Relaxed structures: bilayer AsI3

The layers stand free in vacuum.

One layer alone (2 As and 6 I atoms), relaxed in r2SCAN+rVV10:
8
Lattice="7.1751 0 0 -3.5876 6.2138 0 0 0 25.92" pbc="T T F"
I 2.418 0.086 14.642
I 5.892 2.051 14.642
I 2.453 4.077 14.642
As 3.588 2.071 15.939
As 0 0 16.868
I 4.869 0.019 18.163
I 1.17 1.988 18.163
I 4.724 4.207 18.163
